Relaxed structures from a DFT study of CH3CH2CH adsorbed on Al-terminated γ-TiAl(110)

They can include metastable forms and reference structures, such as a clean host or a free molecule. Learned potentials proposed many of the starting structures, and made any amorphous part.

A slab (Al48C3H6Ti36), relaxed in rev-vdW-DF2 with the first 48 atoms held:
93
Lattice="12.1905 0 0 -4.0635 11.2331 0 0 0 25" pbc="T T F"
Al 0 1.404 6
Al 4.064 1.404 6
Al 8.127 1.404 6
Al 0 4.212 6
Al 4.064 4.212 6
Al 8.127 4.212 6
Al 0 7.021 6
Al 4.064 7.021 6
Al 8.127 7.021 6
Al 0 9.829 6
Al 4.064 9.829 6
Al 8.127 9.829 6
Ti 2.032 0 7.404
Ti 6.095 0 7.404
Ti 10.159 0 7.404
Ti 2.032 2.808 7.404
Ti 6.095 2.808 7.404
Ti 10.159 2.808 7.404
Ti -2.032 5.617 7.404
Ti 2.032 5.617 7.404
Ti 6.095 5.617 7.404
Ti -2.032 8.425 7.404
Ti 2.032 8.425 7.404
Ti 6.095 8.425 7.404
Al 0 1.404 8.808
Al 4.064 1.404 8.808
Al 8.127 1.404 8.808
Al 0 4.212 8.808
Al 4.064 4.212 8.808
Al 8.127 4.212 8.808
Al 0 7.021 8.808
Al 4.064 7.021 8.808
Al 8.127 7.021 8.808
Al 0 9.829 8.808
Al 4.064 9.829 8.808
Al 8.127 9.829 8.808
Ti 2.032 0 10.212
Ti 6.095 0 10.212
Ti 10.159 0 10.212
Ti 2.032 2.808 10.212
Ti 6.095 2.808 10.212
Ti 10.159 2.808 10.212
Ti -2.032 5.617 10.212
Ti 2.032 5.617 10.212
Ti 6.095 5.617 10.212
Ti -2.032 8.425 10.212
Ti 2.032 8.425 10.212
Ti 6.095 8.425 10.212
Al 0.008 1.416 11.633
Al 4.057 1.409 11.637
Al 8.126 1.404 11.626
Al 0.001 4.218 11.634
Al 4.06 4.215 11.643
Al 8.127 4.212 11.637
Al -0.003 7.021 11.637
Al 4.064 7.015 11.635
Al 8.129 7.012 11.629
Al -0.001 9.83 11.639
Al 4.062 9.816 11.629
Al 8.13 9.841 11.625
Ti 10.143 0.003 13.021
Ti -2.064 8.434 13.03
Ti 6.13 8.418 13.024
Ti 2.058 11.22 13.036
Ti 2.025 0.031 13.052
Ti 6.103 2.794 13.053
Ti 10.152 2.8 13.05
Ti 2.029 2.871 13.123
Ti -2.023 5.619 13.063
Ti 2.021 5.618 13.108
Ti 6.093 5.612 13.067
Ti 2.032 8.393 13.062
Al -0.048 1.378 14.345
Al 4.112 1.367 14.345
Al 4.146 7.056 14.342
Al 8.131 1.395 14.358
Al -0.104 4.18 14.398
Al 4.166 4.174 14.409
Al 8.13 4.207 14.361
Al 8.13 7.016 14.356
Al -0.079 7.065 14.357
Al -0.009 9.831 14.355
Al 4.075 9.817 14.355
Al 8.123 9.842 14.357
C 2.041 4.24 14.925
H 2.032 5.392 15.04
C 1.927 3.836 16.423
H 2.013 2.741 16.499
H 0.91 4.078 16.806
H 3.978 4.239 17.081
C 2.941 4.517 17.345
H 2.865 5.614 17.287
H 2.78 4.216 18.391

A slab (Al48C3H6Ti36), relaxed in rev-vdW-DF2 with the first 48 atoms held:
93
Lattice="12.1905 0 0 -4.0635 11.2331 0 0 0 25" pbc="T T F"
Al 0 1.404 6
Al 4.064 1.404 6
Al 8.127 1.404 6
Al 0 4.212 6
Al 4.064 4.212 6
Al 8.127 4.212 6
Al 0 7.021 6
Al 4.064 7.021 6
Al 8.127 7.021 6
Al 0 9.829 6
Al 4.064 9.829 6
Al 8.127 9.829 6
Ti 2.032 0 7.404
Ti 6.095 0 7.404
Ti 10.159 0 7.404
Ti 2.032 2.808 7.404
Ti 6.095 2.808 7.404
Ti 10.159 2.808 7.404
Ti -2.032 5.617 7.404
Ti 2.032 5.617 7.404
Ti 6.095 5.617 7.404
Ti -2.032 8.425 7.404
Ti 2.032 8.425 7.404
Ti 6.095 8.425 7.404
Al 0 1.404 8.808
Al 4.064 1.404 8.808
Al 8.127 1.404 8.808
Al 0 4.212 8.808
Al 4.064 4.212 8.808
Al 8.127 4.212 8.808
Al 0 7.021 8.808
Al 4.064 7.021 8.808
Al 8.127 7.021 8.808
Al 0 9.829 8.808
Al 4.064 9.829 8.808
Al 8.127 9.829 8.808
Ti 2.032 0 10.212
Ti 6.095 0 10.212
Ti 10.159 0 10.212
Ti 2.032 2.808 10.212
Ti 6.095 2.808 10.212
Ti 10.159 2.808 10.212
Ti -2.032 5.617 10.212
Ti 2.032 5.617 10.212
Ti 6.095 5.617 10.212
Ti -2.032 8.425 10.212
Ti 2.032 8.425 10.212
Ti 6.095 8.425 10.212
Al 0.002 1.405 11.639
Al 4.062 1.392 11.625
Al 8.128 1.417 11.629
Al 0.003 4.212 11.635
Al 4.063 4.222 11.63
Al 8.126 4.219 11.637
Al -0.004 7.016 11.643
Al 4.064 7.021 11.638
Al 8.127 7.018 11.634
Al -0.008 9.816 11.635
Al 4.065 9.829 11.627
Al 8.133 9.827 11.635
Ti 10.135 0.015 13.035
Ti 2.071 2.8 13.03
Ti 6.065 2.814 13.025
Ti 6.093 8.442 13.05
Ti 2.048 11.227 13.023
Ti 10.155 2.84 13.062
Ti 2.026 5.616 13.066
Ti 6.103 5.621 13.066
Ti 10.155 5.615 13.108
Ti -2.042 8.364 13.123
Ti 2.041 8.431 13.055
Ti -2.024 11.204 13.052
Al 0.084 4.168 14.344
Al 0.05 9.853 14.346
Al 8.081 9.871 14.345
Al 0.007 1.405 14.354
Al 4.069 1.391 14.357
Al 8.114 1.415 14.356
Al 4.065 4.218 14.356
Al 8.049 4.178 14.357
Al 4.067 7.027 14.361
Al 0.099 7.054 14.41
Al 8.022 7.059 14.399
Al 4.063 9.837 14.358
C -2.025 6.993 14.926
H -2.041 5.841 15.041
C -2.137 7.398 16.424
H -2.045 8.493 16.502
H 9.036 7.161 16.807
H -0.088 6.989 17.087
H -1.203 5.615 17.281
C -1.127 6.711 17.346
H -1.291 7.007 18.393

A slab (Al48C3H6Ti36), relaxed in rev-vdW-DF2 with the first 48 atoms held:
93
Lattice="12.1905 0 0 -4.0635 11.2331 0 0 0 25" pbc="T T F"
Al 0 1.404 6
Al 4.064 1.404 6
Al 8.127 1.404 6
Al 0 4.212 6
Al 4.064 4.212 6
Al 8.127 4.212 6
Al 0 7.021 6
Al 4.064 7.021 6
Al 8.127 7.021 6
Al 0 9.829 6
Al 4.064 9.829 6
Al 8.127 9.829 6
Ti 2.032 0 7.404
Ti 6.095 0 7.404
Ti 10.159 0 7.404
Ti 2.032 2.808 7.404
Ti 6.095 2.808 7.404
Ti 10.159 2.808 7.404
Ti -2.032 5.617 7.404
Ti 2.032 5.617 7.404
Ti 6.095 5.617 7.404
Ti -2.032 8.425 7.404
Ti 2.032 8.425 7.404
Ti 6.095 8.425 7.404
Al 0 1.404 8.808
Al 4.064 1.404 8.808
Al 8.127 1.404 8.808
Al 0 4.212 8.808
Al 4.064 4.212 8.808
Al 8.127 4.212 8.808
Al 0 7.021 8.808
Al 4.064 7.021 8.808
Al 8.127 7.021 8.808
Al 0 9.829 8.808
Al 4.064 9.829 8.808
Al 8.127 9.829 8.808
Ti 2.032 0 10.212
Ti 6.095 0 10.212
Ti 10.159 0 10.212
Ti 2.032 2.808 10.212
Ti 6.095 2.808 10.212
Ti 10.159 2.808 10.212
Ti -2.032 5.617 10.212
Ti 2.032 5.617 10.212
Ti 6.095 5.617 10.212
Ti -2.032 8.425 10.212
Ti 2.032 8.425 10.212
Ti 6.095 8.425 10.212
Al -0.001 1.41 11.637
Al 4.066 1.403 11.635
Al 8.127 1.412 11.629
Al 0 4.209 11.634
Al 4.059 4.207 11.643
Al 8.128 4.213 11.637
Al 0.006 7.018 11.635
Al 4.055 7.007 11.635
Al 8.129 7.02 11.627
Al 0.002 9.829 11.639
Al 4.062 9.816 11.625
Al 8.128 9.841 11.629
Ti 10.128 0.004 13.025
Ti -2.034 5.632 13.049
Ti -2.054 8.44 13.034
Ti 6.112 8.418 13.023
Ti 2.07 11.224 13.03
Ti 2.029 0.031 13.061
Ti 2.026 2.805 13.107
Ti 6.091 2.806 13.065
Ti 10.166 2.811 13.065
Ti 2.022 5.553 13.123
Ti 6.106 5.623 13.054
Ti 2.039 8.394 13.052
Al 4.148 1.358 14.343
Al 4.113 7.044 14.345
Al -0.046 7.06 14.345
Al -0.078 1.368 14.356
Al 8.129 1.408 14.356
Al -0.105 4.248 14.399
Al 4.166 4.245 14.408
Al 8.131 4.218 14.361
Al 8.128 7.029 14.358
Al 0.007 9.828 14.354
Al 4.069 9.814 14.357
Al 8.114 9.839 14.356
C 2.041 4.181 14.925
H 2.027 3.029 15.039
C 1.928 4.583 16.424
H 2.015 5.678 16.501
H 0.912 4.34 16.807
H 3.979 4.18 17.078
H 2.869 2.804 17.284
C 2.943 3.901 17.344
H 2.781 4.198 18.391

A slab (Al48C3H6Ti36), relaxed in rev-vdW-DF2 with the first 48 atoms held:
93
Lattice="12.1905 0 0 -4.0635 11.2331 0 0 0 25" pbc="T T F"
Al 0 1.404 6
Al 4.064 1.404 6
Al 8.127 1.404 6
Al 0 4.212 6
Al 4.064 4.212 6
Al 8.127 4.212 6
Al 0 7.021 6
Al 4.064 7.021 6
Al 8.127 7.021 6
Al 0 9.829 6
Al 4.064 9.829 6
Al 8.127 9.829 6
Ti 2.032 0 7.404
Ti 6.095 0 7.404
Ti 10.159 0 7.404
Ti 2.032 2.808 7.404
Ti 6.095 2.808 7.404
Ti 10.159 2.808 7.404
Ti -2.032 5.617 7.404
Ti 2.032 5.617 7.404
Ti 6.095 5.617 7.404
Ti -2.032 8.425 7.404
Ti 2.032 8.425 7.404
Ti 6.095 8.425 7.404
Al 0 1.404 8.808
Al 4.064 1.404 8.808
Al 8.127 1.404 8.808
Al 0 4.212 8.808
Al 4.064 4.212 8.808
Al 8.127 4.212 8.808
Al 0 7.021 8.808
Al 4.064 7.021 8.808
Al 8.127 7.021 8.808
Al 0 9.829 8.808
Al 4.064 9.829 8.808
Al 8.127 9.829 8.808
Ti 2.032 0 10.212
Ti 6.095 0 10.212
Ti 10.159 0 10.212
Ti 2.032 2.808 10.212
Ti 6.095 2.808 10.212
Ti 10.159 2.808 10.212
Ti -2.032 5.617 10.212
Ti 2.032 5.617 10.212
Ti 6.095 5.617 10.212
Ti -2.032 8.425 10.212
Ti 2.032 8.425 10.212
Ti 6.095 8.425 10.212
Al 0 1.39 11.631
Al 4.064 1.419 11.627
Al 8.13 1.401 11.629
Al -0.002 4.201 11.623
Al 4.064 4.217 11.635
Al 8.134 4.223 11.628
Al -0.002 7.003 11.607
Al -0.001 9.848 11.607
Al 4.07 7.036 11.672
Al 8.121 7.049 11.658
Al 4.069 9.813 11.671
Al 8.118 9.802 11.659
Ti 2.056 -0.001 13.03
Ti 6.078 0.015 13.039
Ti 2.012 2.801 13.042
Ti 6.118 2.827 13.029
Ti 10.161 2.795 13.034
Ti -2.01 5.621 13.028
Ti 2.006 5.603 13.041
Ti 6.128 5.63 13.018
Ti -1.934 8.427 13.03
Ti 1.93 8.425 12.973
Ti 6.12 11.217 13.024
Ti 5.973 8.426 13.359
Al 4.077 4.191 14.345
Al 0.005 1.381 14.366
Al 4.072 1.426 14.352
Al 8.139 1.427 14.355
Al -0.007 4.196 14.358
Al 8.146 4.234 14.364
Al 3.889 6.897 14.422
Al 0.008 7.004 14.364
Al 8.227 7.032 14.353
Al 0.01 9.85 14.367
Al 8.226 9.818 14.353
Al 3.881 9.951 14.425
C 4.917 8.427 15.33
H 6.066 8.428 15.258
C 4.767 8.43 16.865
H 2.774 7.549 17.054
H 2.779 9.322 17.052
H 5.3 7.547 17.269
H 5.304 9.312 17.266
C 3.335 8.434 17.395
H 3.331 8.436 18.495

A slab (Al48C3H6Ti36), relaxed in rev-vdW-DF2 with the first 48 atoms held:
93
Lattice="12.1905 0 0 -4.0635 11.2331 0 0 0 25" pbc="T T F"
Al 0 1.404 6
Al 4.064 1.404 6
Al 8.127 1.404 6
Al 0 4.212 6
Al 4.064 4.212 6
Al 8.127 4.212 6
Al 0 7.021 6
Al 4.064 7.021 6
Al 8.127 7.021 6
Al 0 9.829 6
Al 4.064 9.829 6
Al 8.127 9.829 6
Ti 2.032 0 7.404
Ti 6.095 0 7.404
Ti 10.159 0 7.404
Ti 2.032 2.808 7.404
Ti 6.095 2.808 7.404
Ti 10.159 2.808 7.404
Ti -2.032 5.617 7.404
Ti 2.032 5.617 7.404
Ti 6.095 5.617 7.404
Ti -2.032 8.425 7.404
Ti 2.032 8.425 7.404
Ti 6.095 8.425 7.404
Al 0 1.404 8.808
Al 4.064 1.404 8.808
Al 8.127 1.404 8.808
Al 0 4.212 8.808
Al 4.064 4.212 8.808
Al 8.127 4.212 8.808
Al 0 7.021 8.808
Al 4.064 7.021 8.808
Al 8.127 7.021 8.808
Al 0 9.829 8.808
Al 4.064 9.829 8.808
Al 8.127 9.829 8.808
Ti 2.032 0 10.212
Ti 6.095 0 10.212
Ti 10.159 0 10.212
Ti 2.032 2.808 10.212
Ti 6.095 2.808 10.212
Ti 10.159 2.808 10.212
Ti -2.032 5.617 10.212
Ti 2.032 5.617 10.212
Ti 6.095 5.617 10.212
Ti -2.032 8.425 10.212
Ti 2.032 8.425 10.212
Ti 6.095 8.425 10.212
Al -0.003 1.408 11.635
Al 4.068 1.402 11.635
Al 8.126 1.413 11.631
Al 0.002 4.212 11.643
Al 4.062 4.21 11.643
Al 8.127 4.212 11.639
Al 0.007 7.015 11.634
Al 4.055 7.006 11.631
Al 8.128 7.019 11.627
Al 0.002 9.827 11.638
Al 4.061 9.817 11.627
Al 8.128 9.841 11.629
Ti 10.129 0.006 13.027
Ti -2.057 8.436 13.035
Ti 2.039 8.392 13.046
Ti 6.112 8.419 13.024
Ti 2.064 11.226 13.031
Ti 2.032 0.029 13.057
Ti 2.034 2.805 13.087
Ti 6.087 2.806 13.069
Ti 10.166 2.811 13.071
Ti 2.028 5.548 13.148
Ti 6.105 5.623 13.055
Ti 10.152 5.63 13.054
Al 4.112 7.046 14.336
Al -0.047 7.06 14.337
Al -0.072 1.371 14.352
Al 4.138 1.362 14.352
Al 8.126 1.408 14.357
Al -0.098 4.25 14.416
Al 4.162 4.244 14.416
Al 8.128 4.216 14.362
Al 8.126 7.029 14.359
Al 0.007 9.826 14.354
Al 4.067 9.814 14.357
Al 8.117 9.842 14.355
C 2.034 4.157 14.936
H 2.028 2.987 14.955
C 2.024 4.305 16.495
H 2.986 6.245 16.792
H 1.219 6.321 16.756
H 2.874 3.721 16.908
H 1.124 3.788 16.892
C 2.071 5.706 17.087
H 2.047 5.649 18.185
